Relaxed surfaces of IrMo3Ta4 (Im-3m)

Miller indices refer to the conventional cell with roughly a = 6.4 Å. A slab's termination, or an adsorbate's site, needn't be the most stable one. Unless it was free, the lattice is the bulk crystal's, which may come from another functional.

A (110) slab (3 Ir, 9 Mo and 12 Ta atoms), relaxed in r2SCAN with the first 8 atoms held:
24
Lattice="5.5492 0 0 -1.8497 5.2318 0 0 0 26.2273" pbc="T T F"
Ta 0.925 1.308 11.981
Mo 3.699 1.308 11.981
Mo 0 3.924 11.981
Ta 2.775 3.924 11.981
Ir 0 0 14.246
Ta 2.775 0 14.246
Ta -0.925 2.616 14.246
Mo 1.85 2.616 14.246
Ta 0.905 1.28 7.509
Mo 3.697 1.31 7.498
Mo 0.002 3.922 7.498
Ta 2.795 3.952 7.509
Mo 0 0 9.696
Ta 2.775 0 9.717
Ta -0.925 2.616 9.717
Ir 1.85 2.616 9.703
Ta 0.925 1.308 16.534
Mo 3.714 1.298 16.51
Mo -0.014 3.934 16.51
Ta 2.775 3.924 16.534
Ir 1.85 2.616 18.604
Mo 0 0 18.737
Ta 2.775 0 18.716
Ta -0.925 2.616 18.716

A (211) slab (4 Ir, 12 Mo and 16 Ta atoms), relaxed in r2SCAN with the first 16 atoms held:
32
Lattice="5.5492 0 0 0 9.0618 0 0 0 24.0557" pbc="T T F"
Mo 1.85 2.265 10.066
Ta 4.624 2.265 10.066
Mo 1.85 6.796 10.066
Ta 4.624 6.796 10.066
Mo 0 0 11.374
Ta 2.775 0 11.374
Ir 0 4.531 11.374
Ta 2.775 4.531 11.374
Ta 0.925 2.265 12.682
Mo 3.699 2.265 12.682
Ta 0.925 6.796 12.682
Mo 3.699 6.796 12.682
Ir 1.85 0 13.99
Ta 4.624 0 13.99
Mo 1.85 4.531 13.99
Ta 4.624 4.531 13.99
Ta 2.645 2.234 7.64
Mo 5.483 2.251 7.587
Ta 2.645 6.827 7.64
Mo 5.483 6.811 7.587
Ta 0.942 4.531 8.713
Mo 3.67 4.531 8.746
Ta 0.835 0 8.754
Ir 3.6 0 8.806
Mo 0.057 2.241 15.318
Ta 2.797 2.294 15.329
Mo 0.057 6.821 15.318
Ta 2.797 6.768 15.329
Ir 3.749 4.531 16.343
Ta 1.066 0 16.44
Mo 3.676 0 16.452
Ta 0.972 4.531 16.475

A (321) slab (6 Ir, 18 Mo and 24 Ta atoms), relaxed in r2SCAN with the first 16 atoms held:
48
Lattice="5.5492 0 0 -1.8497 13.8421 0 0 0 24.3189" pbc="T T F"
Ta 0.925 3.461 10.875
Mo 3.699 3.461 10.875
Mo 0 10.382 10.875
Ta 2.775 10.382 10.875
Mo 1.85 0.989 11.731
Ta 4.624 0.989 11.731
Ta 0.925 7.91 11.731
Ir 3.699 7.91 11.731
Mo 1.85 5.438 12.588
Ta 4.624 5.438 12.588
Ta 0.925 12.359 12.588
Mo 3.699 12.359 12.588
Ir 0 2.966 13.444
Ta 2.775 2.966 13.444
Ta -0.925 9.887 13.444
Mo 1.85 9.887 13.444
Ta 0.786 6.371 7.643
Mo 3.665 6.378 7.607
Mo 0.09 13.27 7.625
Ta 2.717 13.279 7.649
Ta 4.555 3.949 8.352
Ta 0.872 10.842 8.354
Mo 3.645 10.893 8.365
Ir 1.788 3.979 8.502
Mo -0.016 1.461 9.139
Ta 2.774 1.524 9.104
Ta -0.9 8.426 9.105
Mo 1.83 8.418 9.139
Mo -0.031 5.957 10.038
Ta 2.766 5.95 10.013
Ta -0.899 12.858 10.025
Ir 1.855 12.859 10.041
Ta 0.924 0.493 14.305
Mo 3.711 0.508 14.283
Mo -0.036 7.418 14.274
Ta 2.779 7.406 14.295
Ir 0.074 11.858 15.113
Ta 0.93 4.937 15.209
Mo 3.728 4.921 15.185
Ta 2.834 11.853 15.159
Ta 0.959 9.437 15.929
Ta 4.637 2.435 15.973
Mo 1.901 2.452 15.965
Mo 3.791 9.404 15.964
Ir 1.83 7.012 16.574
Mo -0.002 0.027 16.711
Ta 2.895 0.013 16.66
Ta -0.896 6.973 16.703

A (310) slab (6 Ir, 18 Mo and 24 Ta atoms), relaxed in r2SCAN with the first 16 atoms held:
48
Lattice="6.4077 0 0 -3.2038 10.1314 0 0 0 26.0446" pbc="T T F"
Mo 0 2.026 11.503
Ir 3.204 2.026 11.503
Ta -1.602 7.092 11.503
Ta 1.602 7.092 11.503
Ta 1.602 0 12.516
Ta 4.806 0 12.516
Mo 0 5.066 12.516
Mo 3.204 5.066 12.516
Ta 1.602 3.039 13.529
Ta 4.806 3.039 13.529
Mo 0 8.105 13.529
Ir 3.204 8.105 13.529
Mo 0 1.013 14.542
Mo 3.204 1.013 14.542
Ta -1.602 6.079 14.542
Ta 1.602 6.079 14.542
Ta 1.637 4.962 7.608
Ta 4.771 4.962 7.608
Mo 0 10.102 7.627
Ir 3.204 10.051 7.72
Mo 0 3.138 8.428
Mo 3.204 3.112 8.466
Ta -1.573 8.181 8.461
Ta 1.573 8.181 8.461
Mo 3.204 6.084 9.429
Ta 1.609 1.034 9.451
Ta 4.799 1.034 9.451
Ir 0 6.113 9.456
Ta 1.598 4.065 10.516
Ta 4.809 4.065 10.516
Mo 0 9.123 10.505
Mo 3.204 9.101 10.492
Ir 0 4.079 15.536
Ta -1.602 9.136 15.543
Ta 1.602 9.136 15.543
Mo 3.204 4.051 15.575
Ta 1.61 2.018 16.585
Ta 4.798 2.018 16.585
Mo 0 7.067 16.634
Mo 3.204 7.08 16.599
Ir 0 10.06 17.531
Ta 1.636 4.999 17.596
Ta 4.772 4.999 17.596
Mo 3.204 10.091 17.607
Mo 0 3.177 18.385
Ta -1.633 8.212 18.404
Ta 1.633 8.212 18.404
Mo 3.204 2.818 18.45

A (431) slab (9 Ir, 27 Mo and 36 Ta atoms), relaxed in r2SCAN with the first 32 atoms held:
72
Lattice="5.5492 0 0 1.8497 18.8637 0 0 0 25.5815" pbc="T T F"
Ta 0.925 2.902 10.592
Mo 3.699 2.902 10.592
Ir 1.85 12.334 10.592
Ta 4.624 12.334 10.592
Mo 1.85 0.363 11.22
Ta 4.624 0.363 11.22
Ta 2.775 9.795 11.22
Mo 5.549 9.795 11.22
Ta 0.925 7.255 11.848
Ir 3.699 7.255 11.848
Mo 1.85 16.687 11.848
Ta 4.624 16.687 11.848
Mo 1.85 4.716 12.477
Ta 4.624 4.716 12.477
Ta 2.775 14.148 12.477
Mo 5.549 14.148 12.477
Ta 2.775 2.177 13.105
Ir 5.549 2.177 13.105
Mo 3.699 11.608 13.105
Ta 6.474 11.608 13.105
Mo 1.85 9.069 13.733
Ta 4.624 9.069 13.733
Ta 2.775 18.501 13.733
Mo 5.549 18.501 13.733
Ta 2.775 6.53 14.362
Mo 5.549 6.53 14.362
Ir 3.699 15.962 14.362
Ta 6.474 15.962 14.362
Ta 0.925 3.99 14.99
Mo 3.699 3.99 14.99
Mo 1.85 13.422 14.99
Ta 4.624 13.422 14.99
Ta 0.806 6.069 7.642
Mo 3.69 6.082 7.595
Mo 1.864 15.526 7.595
Ta 4.521 15.547 7.661
Ta 4.537 3.608 8.136
Ta 2.79 13.083 8.13
Mo 5.536 13.059 8.147
Ir 1.796 3.612 8.275
Mo 5.509 1.098 8.749
Mo 3.653 10.556 8.744
Ta 2.754 1.067 8.754
Ta 6.426 10.51 8.756
Mo 1.836 8.013 9.3
Ta 4.648 8.017 9.261
Ta 2.718 17.435 9.315
Ir 5.474 17.424 9.38
Ta 2.777 5.461 9.961
Mo 5.532 5.459 9.984
Mo 3.695 14.86 9.976
Ta 6.485 14.879 9.961
Ta 4.626 1.442 15.608
Mo 1.811 1.451 15.592
Ta 2.743 10.867 15.615
Ir 5.541 10.874 15.59
Ta 0.918 8.28 16.317
Mo 3.707 8.351 16.281
Mo 1.871 17.731 16.276
Ta 4.625 17.75 16.31
Ir 1.87 5.776 16.71
Ta 4.63 5.799 16.837
Ta 2.782 15.199 16.829
Mo 5.58 15.203 16.839
Ta 2.792 3.295 17.414
Mo 5.606 3.277 17.443
Mo 3.711 12.695 17.426
Ta 6.508 12.732 17.451
Ir 3.678 0.832 17.848
Ta 4.674 10.255 17.941
Ta 0.943 0.799 17.972
Mo 1.746 10.274 17.978

A (431) slab (9 Ir, 27 Mo and 36 Ta atoms), relaxed in r2SCAN with the first 28 atoms held:
72
Lattice="5.5492 0 0 1.8497 18.8637 0 0 0 26.2098" pbc="T T F"
Mo 1.85 4.716 11.22
Ta 4.624 4.716 11.22
Ta 2.775 14.148 11.22
Mo 5.549 14.148 11.22
Ta 2.775 2.177 11.848
Ir 5.549 2.177 11.848
Mo 3.699 11.608 11.848
Ta 6.474 11.608 11.848
Mo 1.85 9.069 12.477
Ta 4.624 9.069 12.477
Ta 2.775 18.501 12.477
Mo 5.549 18.501 12.477
Ta 2.775 6.53 13.105
Mo 5.549 6.53 13.105
Ir 3.699 15.962 13.105
Ta 6.474 15.962 13.105
Ta 0.925 3.99 13.733
Mo 3.699 3.99 13.733
Mo 1.85 13.422 13.733
Ta 4.624 13.422 13.733
Mo 1.85 1.451 14.362
Ta 4.624 1.451 14.362
Ta 2.775 10.883 14.362
Ir 5.549 10.883 14.362
Ta 0.925 8.344 14.99
Mo 3.699 8.344 14.99
Mo 1.85 17.775 14.99
Ta 4.624 17.775 14.99
Ta 2.658 0.997 7.639
Mo 5.543 1.004 7.596
Ta 2.712 17.386 8.149
Mo 1.942 7.886 8.246
Ta 4.571 7.899 8.274
Ir 5.513 17.4 8.278
Ta 2.727 5.404 8.747
Mo 5.499 5.458 8.762
Mo 3.686 14.868 8.758
Ta 6.473 14.868 8.762
Ta 0.956 2.922 9.267
Mo 3.688 2.917 9.307
Ta 4.622 12.356 9.373
Ir 1.825 12.379 9.507
Mo 5.543 9.791 9.935
Ta 2.781 9.867 9.893
Mo 1.833 0.374 9.981
Ta 4.627 0.377 9.961
Ta 0.956 7.266 10.595
Ir 3.703 7.263 10.621
Mo 1.859 16.674 10.604
Ta 4.624 16.671 10.587
Ir 1.858 5.819 15.618
Ta 4.625 5.815 15.603
Ta 2.776 15.228 15.612
Mo 5.512 15.241 15.595
Ta 2.77 3.267 16.249
Mo 5.559 3.29 16.234
Mo 3.717 12.661 16.277
Ta 6.469 12.678 16.309
Ir 3.774 0.734 16.837
Mo 1.883 10.115 16.841
Ta 4.63 10.102 16.833
Ta 0.98 0.718 16.889
Mo 5.553 7.606 17.449
Ta 6.506 17.099 17.424
Ta 2.809 7.632 17.452
Mo 3.785 17.065 17.465
Ir 1.827 14.624 17.847
Ta 4.65 14.584 17.971
Ta 0.916 5.071 18.071
Mo 3.713 5.109 18.063
Ta 4.739 2.609 18.549
Mo 1.846 2.617 18.61

A (211) slab (4 Ir, 12 Mo and 16 Ta atoms), relaxed in r2SCAN:
32
Lattice="5.5492 0 0 0 9.0618 0 0 0 25.3637" pbc="T T F"
Mo 0.035 6.796 7.653
Ta 2.679 6.806 7.69
Ta 0.913 4.572 8.79
Mo 3.653 4.565 8.805
Ta 0.864 9.055 8.786
Ir 3.653 9.007 8.948
Mo 1.863 2.272 9.989
Ta 4.64 2.257 9.96
Mo 1.836 6.772 10.121
Ta 4.634 6.799 10.098
Mo 0.021 0.017 11.367
Ta 2.774 0.024 11.364
Ir 0.018 4.509 11.364
Ta 2.795 4.511 11.37
Ta 0.921 2.267 12.634
Mo 3.693 2.264 12.651
Ta 0.928 6.797 12.73
Mo 3.706 6.795 12.712
Mo 1.829 4.548 13.997
Ta 4.625 4.555 13.999
Ir 1.831 9.04 13.999
Ta 4.604 9.042 13.994
Mo 0.014 2.242 15.242
Ta 2.764 2.269 15.266
Ta 2.759 6.788 15.404
Mo 5.536 6.803 15.375
Ir 3.746 4.476 16.415
Ta 0.937 0.041 16.574
Mo 3.746 0.035 16.559
Ta 0.985 4.524 16.578
Mo 1.815 2.265 17.711
Ta 4.72 2.275 17.674

A (210) slab (8 Ir, 24 Mo and 32 Ta atoms), relaxed in r2SCAN with the first 20 atoms held:
64
Lattice="6.4077 0 0 0 14.328 0 0 0 26.3624" pbc="T T F"
Ta 1.602 5.015 11.748
Ta 4.806 5.015 11.748
Ta 1.602 12.179 11.748
Ta 4.806 12.179 11.748
Ir 0 2.866 12.465
Mo 3.204 2.866 12.465
Mo 0 10.03 12.465
Mo 3.204 10.03 12.465
Ta 1.602 0.716 13.181
Ta 4.806 0.716 13.181
Ta 1.602 7.88 13.181
Ta 4.806 7.88 13.181
Mo 0 5.731 13.898
Mo 3.204 5.731 13.898
Mo 0 12.895 13.898
Ir 3.204 12.895 13.898
Ta 1.602 3.582 14.614
Ta 4.806 3.582 14.614
Ta 1.602 10.746 14.614
Ta 4.806 10.746 14.614
Ta 1.574 3.442 7.653
Ta 4.834 3.442 7.653
Mo 0 1.462 8.217
Ir 3.204 1.45 8.34
Mo 0 8.623 8.314
Mo 3.204 8.473 8.372
Ta 1.566 6.518 8.874
Ta 4.841 6.518 8.874
Ta 1.617 13.608 8.945
Ta 4.791 13.608 8.945
Mo 3.204 4.336 9.539
Mo 0 4.31 9.59
Mo 3.204 11.479 9.589
Ir 0 11.555 9.696
Ta 1.605 2.13 10.342
Ta 4.802 2.13 10.342
Ta 1.584 9.346 10.277
Ta 4.823 9.346 10.277
Mo 0 0.002 11.037
Mo 0 7.172 11.025
Ir 3.204 7.153 11.05
Mo 3.204 14.304 11.05
Mo 0 1.447 15.336
Mo 3.204 1.428 15.316
Ir 0 8.612 15.33
Mo 3.204 8.605 15.337
Ta 1.601 6.45 16.004
Ta 4.807 6.45 16.004
Ta 1.603 13.573 16.08
Ta 4.804 13.573 16.08
Mo 0 4.298 16.805
Ir 3.204 4.262 16.785
Mo 0 11.387 16.773
Mo 3.204 11.416 16.768
Ta 1.634 9.297 17.426
Ta 4.774 9.297 17.426
Ta 1.635 2.067 17.474
Ta 4.773 2.067 17.474
Ir 0 0.121 17.953
Mo 3.204 0.059 18.038
Mo 0 7.131 18.146
Mo 3.204 7.112 18.143
Ta 1.57 5.178 18.743
Ta 4.838 5.178 18.743
